Relaxed structures from a DFT study of a free-standing 0.95 nm diameter [2-1-10] nanowire of MoP (P-6m2); 16 atoms per repeat

They can include metastable forms, forms that only their symmetry keeps from distorting, and reference structures, such as a clean host or a free molecule. Many lattices were held, and may come from another functional.

A wire (8 Mo and 8 P atoms), relaxed in PBEsol:
16
Lattice="3.2359 0 0 0 20.2 0 0 -10.1 17.4937" pbc="T F F"
Mo 1.618 7.458 5.655
Mo 1.618 4.18 5.831
P 0 5.864 6.319
P 0 9.012 6.444
P 0 2.483 6.491
Mo 0 4.323 8.218
Mo 0 7.449 8.245
Mo 0 1.186 8.659
P 1.618 2.817 9.088
P 1.618 5.856 9.189
P 1.618 8.952 9.295
Mo 1.618 1.23 10.702
Mo 1.618 7.329 10.946
Mo 1.618 4.233 11.042
P 0 2.561 11.948
P 0 5.868 11.878

A wire (8 Mo and 8 P atoms), relaxed in r2SCAN:
16
Lattice="3.2359 0 0 0 20.2 0 0 -10.1 17.4937" pbc="T F F"
Mo 1.618 7.464 5.618
Mo 1.618 4.181 5.793
P 0 5.864 6.293
P 0 9.024 6.412
P 0 2.483 6.458
Mo 0 4.322 8.21
Mo 0 7.476 8.233
Mo 0 1.172 8.663
P 1.618 2.815 9.107
P 1.618 5.863 9.196
P 1.618 8.961 9.317
Mo 1.618 1.205 10.701
Mo 1.618 7.332 10.97
Mo 1.618 4.224 11.075
P 0 5.877 11.914
P 0 2.539 11.99

A wire (8 Mo and 8 P atoms, net moment 1.9 μB), relaxed in r2SCAN:
16
Lattice="3.2359 0 0 0 20.2 0 0 -10.1 17.4937" pbc="T F F"
Mo 1.618 7.477 5.605
Mo 1.618 4.165 5.77
P 0 5.865 6.3
P 0 9.016 6.416
P 0 2.482 6.46
Mo 0 4.324 8.213
Mo 0 7.478 8.243
Mo 0 1.176 8.666
P 1.618 2.814 9.102
P 1.618 5.865 9.194
P 1.618 8.965 9.323
Mo 1.618 1.205 10.711
Mo 1.618 7.329 10.973
Mo 1.618 4.225 11.073
P 0 5.875 11.912
P 0 2.538 11.99
